Relaxed point defects in MgHgTe2 (R3m)

Each is one defect in a periodic cell, named by the atoms that it adds and removes. Nearby atoms may have rearranged, and its site needn't be the most stable one. Unless it was free, the lattice is the bulk crystal's, which may come from another functional.

One interstitial Cu atom (CuHg12Mg12Te24), relaxed in r2SCAN+rVV10 with the lattice free:
49
Lattice="9.2249 0.0282 -0.0465 4.5881 -7.9631 0.0135 0.1126 0.1032 -22.2929" pbc="T T T"
Mg 9.416 -7.804 -22.261
Te 4.855 -5.158 -21.64
Te 9.416 -5.12 -21.504
Te 2.482 -1.177 -21.456
Te 7.129 -1.105 -21.372
Hg 5.41 -5.238 -18.921
Cu 7.659 -0.644 -18.946
Hg 9.595 -5.007 -18.683
Hg 1.96 -1.34 -18.682
Te 7.345 -6.726 -17.674
Te 11.908 -6.349 -17.736
Te 8.891 -2.469 -17.675
Te 4.081 -3.135 -17.593
Hg 5.455 -0.691 -17.536
Mg 6.947 -6.635 -14.884
Mg 11.545 -6.581 -14.924
Mg 9.192 -2.588 -14.879
Mg 4.494 -2.787 -14.827
Te 6.896 -3.974 -14.07
Te 4.671 -0.059 -14.12
Te 9.263 0.073 -14.082
Te 11.409 -3.981 -13.949
Hg 4.686 -0.03 -11.259
Hg 6.88 -3.979 -11.222
Hg 9.273 0.055 -11.228
Hg 11.445 -3.968 -11.09
Te 2.357 -1.299 -10.25
Te 6.985 -1.318 -10.285
Te 4.592 -5.286 -10.212
Te 9.16 -5.345 -10.249
Mg 9.226 -5.304 -7.456
Mg 2.356 -1.284 -7.452
Mg 6.954 -1.293 -7.483
Mg 4.635 -5.295 -7.413
Te 9.28 -2.62 -6.7
Te 6.938 -6.606 -6.555
Te 11.549 -6.6 -6.629
Te 4.657 -2.62 -6.621
Hg 9.331 -2.613 -3.875
Hg 11.526 -6.611 -3.785
Hg 4.677 -2.61 -3.785
Hg 6.95 -6.565 -3.702
Te 4.647 -7.948 -2.847
Te 9.246 -7.926 -2.768
Te 2.386 -3.962 -2.821
Te 7.018 -3.883 -2.843
Mg 7.042 -3.823 -0.057
Mg 0.056 -0.008 -0.089
Mg 2.369 -3.925 -0.032

One Te vacancy (Hg12Mg12Te23), loosely relaxed in r2SCAN+rVV10:
47
Lattice="-9.197 2.6549 -7.4349 -2.2992 -9.2923 -7.4349 -11.4962 1.3275 7.4349" pbc="T T T"
Hg -11.901 -3.622 -11.386
Hg -8.306 -4.651 -10.353
Te -13.781 -5.322 -10.261
Mg -9.083 -5.22 -7.625
Mg -13.753 -5.279 -7.434
Mg -18.31 -5.174 -7.431
Mg -11.522 -1.361 -7.43
Mg -16.258 -1.424 -7.303
Te -11.371 -6.557 -6.709
Te -6.855 -6.598 -6.666
Te -11.486 1.339 -6.672
Te -16.045 -6.597 -6.576
Te -13.828 -2.637 -6.57
Te -9.143 -2.614 -6.645
Te -18.483 -2.706 -6.258
Hg -6.796 0.754 -3.976
Hg -11.502 1.323 -3.859
Hg -11.389 -6.574 -3.815
Hg -6.914 -6.597 -3.809
Hg -9.172 -2.693 -3.789
Hg -15.89 -6.314 -3.711
Hg -13.911 -2.673 -3.689
Hg -4.576 -2.642 -3.695
Hg -16.125 1.249 -3.7
Te -16.381 -3.723 -2.87
Te -18.285 -0.369 -2.871
Te -9.169 -7.998 -2.814
Te -11.519 -3.944 -2.816
Te -2.158 -3.856 -2.786
Te -13.743 0.015 -2.76
Te -9.201 0.016 -2.82
Te -4.427 0.055 -2.791
Te -6.903 -3.99 -2.725
Mg -13.775 -7.957 -0.059
Mg -16.036 -3.936 -0.133
Mg -18.312 0.011 -0.131
Mg -11.336 -3.981 -0.002
Mg -9.145 0.033 0.007
Mg -4.642 0.004 0.001
Mg -13.739 0.028 0.062
Te -18.336 2.677 0.745
Te -13.737 -5.282 0.758
Te -6.895 -1.363 0.854
Te -16.054 -1.316 0.889
Te -11.428 -1.306 0.858
Hg -11.103 -1.32 3.725
Te -11.426 1.365 4.574
